Relaxed crystal structures

Ba3Lu2MoO9 (P-3m1), relaxed in r2SCAN:
{"group": "P-3m1", "cell": {"a": 5.96, "c": 7.29}, "sites": [["Ba", "1a", 0, 0, 0], ["Ba", "2d", "1/3", "2/3", 0.3195], ["Lu", "2d", "1/3", "2/3", 0.8328], ["Mo", "1b", 0, 0, 0.5], ["O", "3e", 0.5, 0, 0], ["O", "6i", 0.1534, 0.8466, 0.6508]]}

Ba3Bi2ZrO9 (P3c1), relaxed in r2SCAN:
{"group": "P3c1", "cell": {"a": 6.099, "c": 14.905}, "sites": [["Ba", "2a", 0, 0, 0.262], ["Ba", "2b", "1/3", "2/3", 0.4308], ["Ba", "2c", "2/3", "1/3", 0.0978], ["Bi", "2a", 0, 0, 0.0102], ["Bi", "2b", "1/3", "2/3", 0.1841], ["Zr", "2c", "2/3", "1/3", 0.3477], ["O", "6d", 0.2225, 0.3457, 0.103], ["O", "6d", 0.5438, 0.5429, 0.265], ["O", "6d", 0.8757, 0.6516, 0.4237]]}

Ba3ZrSb2O9 (P3m1), relaxed in r2SCAN:
{"group": "P3m1", "cell": {"a": 5.97, "c": 7.392}, "sites": [["Ba", "1a", 0, 0, 0.52], ["Ba", "1b", "1/3", "2/3", 0.8806], ["Ba", "1c", "2/3", "1/3", 0.2041], ["Sb", "1a", 0, 0, 0.0224], ["Sb", "1b", "1/3", "2/3", 0.3813], ["Zr", "1c", "2/3", "1/3", 0.7], ["O", "3d", 0.1772, 0.8228, 0.2295], ["O", "3d", 0.4947, 0.5053, 0.5419], ["O", "3d", 0.8306, 0.1694, 0.8618]]}

Ba3HfSb2O9 (P3m1), relaxed in r2SCAN:
{"group": "P3m1", "cell": {"a": 5.955, "c": 7.383}, "sites": [["Ba", "1a", 0, 0, 0.52], ["Ba", "1b", "1/3", "2/3", 0.8804], ["Ba", "1c", "2/3", "1/3", 0.2037], ["Sb", "1a", 0, 0, 0.0208], ["Sb", "1b", "1/3", "2/3", 0.3819], ["Hf", "1c", "2/3", "1/3", 0.6994], ["O", "3d", 0.177, 0.823, 0.23], ["O", "3d", 0.4956, 0.5044, 0.5427], ["O", "3d", 0.8299, 0.1701, 0.8608]]}

Ba3HfSb2O9 (Cm), no spin, relaxed in r2SCAN:
{"group": "Cm", "cell": {"a": 10.302, "b": 5.948, "c": 7.394, "beta": 89.68}, "sites": [["Ba", "2a", 0, 0, 0.52], ["Ba", "2a", 0.3303, 0, 0.8805], ["Ba", "2a", 0.664, 0, 0.2036], ["Sb", "2a", 0.9945, 0, 0.0199], ["Sb", "2a", 0.3343, 0, 0.3813], ["Hf", "2a", 0.665, 0, 0.6985], ["O", "2a", 0.1746, 0, 0.2409], ["O", "4b", 0.9081, 0.2645, 0.223], ["O", "2a", 0.503, 0, 0.5263], ["O", "4b", 0.7598, 0.7439, 0.5486], ["O", "2a", 0.8212, 0, 0.8767], ["O", "4b", 0.5744, 0.2435, 0.8496]]}

BaTaO2N (Pmc21), relaxed in PBEsol:
{"group": "Pmc2_1", "cell": {"a": 4.035, "b": 5.854, "c": 5.83}, "sites": [["Ba", "2a", 0, 0.2365, 0], ["Ta", "2b", 0.5, 0.2696, 0.492], ["O", "2a", 0, 0.2413, 0.5154], ["O", "2b", 0.5, 0.0032, 0.2721], ["N", "2b", 0.5, 0.4988, 0.7625]]}

BaNbO2N (Pmc21), relaxed in PBEsol:
{"group": "Pmc2_1", "cell": {"a": 4.024, "b": 5.899, "c": 5.897}, "sites": [["Ba", "2a", 0, 0.2326, 0], ["Nb", "2b", 0.5, 0.2724, 0.488], ["O", "2a", 0, 0.2449, 0.5284], ["O", "2b", 0.5, 0.008, 0.2854], ["N", "2b", 0.5, 0.4999, 0.7712]]}

BaNbO2N (P31), relaxed in r2SCAN:
{"group": "P3_1", "cell": {"a": 5.859, "c": 7.177}, "sites": [["Ba", "3a", 0.3363, -0.0049, 0.5], ["Nb", "3a", 0.3195, 0.0115, 0.0097], ["N", "3a", 0.1711, 0.1704, 0.1511], ["O", "3a", 0.1818, 0.6859, 0.1482], ["O", "3a", 0.676, 0.178, 0.1457]]}

Ba3Bi2ThO9 (P3c1), no spin, relaxed in r2SCAN:
{"group": "P3c1", "cell": {"a": 6.267, "c": 15.21}, "sites": [["Ba", "2a", 0, 0, 0.258], ["Ba", "2b", "1/3", "2/3", 0.4419], ["Ba", "2c", "2/3", "1/3", 0.0984], ["Bi", "2a", 0, 0, 0.0163], ["Bi", "2b", "1/3", "2/3", 0.1855], ["Th", "2c", "2/3", "1/3", 0.3496], ["O", "6d", 0.2456, 0.3526, 0.1083], ["O", "6d", 0.5557, 0.5725, 0.267], ["O", "6d", 0.9012, 0.6662, 0.4351]]}

Ba3Bi2ThO9 (Cc), no spin, relaxed in r2SCAN:
{"group": "Cc", "cell": {"a": 10.752, "b": 6.279, "c": 15.31, "beta": 90.1}, "sites": [["Ba", "4a", 0, -0.0056, 0.258], ["Ba", "4a", 0.3297, 0.0113, 0.4404], ["Ba", "4a", 0.6645, 0.01, 0.1003], ["Bi", "4a", -0.0041, -0.0029, 0.0149], ["Bi", "4a", 0.3313, 0.0019, 0.1843], ["Th", "4a", 0.6638, 0.0027, 0.3493], ["O", "4a", 0.172, 0.0801, 0.1099], ["O", "4a", 0.8809, 0.2638, 0.0931], ["O", "4a", 0.941, 0.7335, 0.1204], ["O", "4a", 0.4908, 0.9251, 0.264], ["O", "4a", 0.2769, 0.2362, 0.2804], ["O", "4a", 0.2255, 0.7603, 0.2515], ["O", "4a", 0.8274, 0.0871, 0.4369], ["O", "4a", 0.5473, 0.2585, 0.4138], ["O", "4a", 0.6097, 0.755, 0.4499]]}

BaTaO2N (Ima2), relaxed in r2SCAN:
{"group": "Ima2", "cell": {"a": 8.129, "b": 5.88, "c": 5.876}, "sites": [["Ba", "4a", 0, 0, 0], ["Ta", "4b", 0.25, 0.0186, 0.4894], ["O", "4a", 0, 0, 0.5176], ["O", "4b", 0.25, 0.7531, 0.2789], ["N", "4b", 0.25, 0.2522, 0.7644]]}

BaTaO2N (P31), relaxed in r2SCAN:
{"group": "P3_1", "cell": {"a": 5.829, "c": 7.111}, "sites": [["Ba", "3a", 0.3381, -0.0023, 0.5], ["Ta", "3a", 0.3144, 0.005, 0.0042], ["N", "3a", 0.1703, 0.1721, 0.1603], ["O", "3a", 0.1808, 0.683, 0.1614], ["O", "3a", 0.6774, 0.1791, 0.1562]]}

BaTaO2N (Cc), relaxed in r2SCAN:
{"group": "Cc", "cell": {"a": 10.135, "b": 5.814, "c": 10.117, "beta": 110.05}, "sites": [["Ba", "4a", 0, 0.2551, 0.256], ["Ba", "4a", 0.2498, 0.757, 0.5061], ["Ta", "4a", 0.8835, 0.2316, 0.8854], ["Ta", "4a", 0.1149, 0.756, 0.1352], ["N", "4a", -0.0013, -0.0039, -0.0001], ["N", "4a", 0.0016, 0.7434, 0.2503], ["O", "4a", 0.0011, 0.4951, 0.0001], ["O", "4a", 0.7511, 0.2509, -0.0067], ["O", "4a", 0.2507, 0.4854, 0.2456], ["O", "4a", 0.2512, -0.019, 0.2487]]}
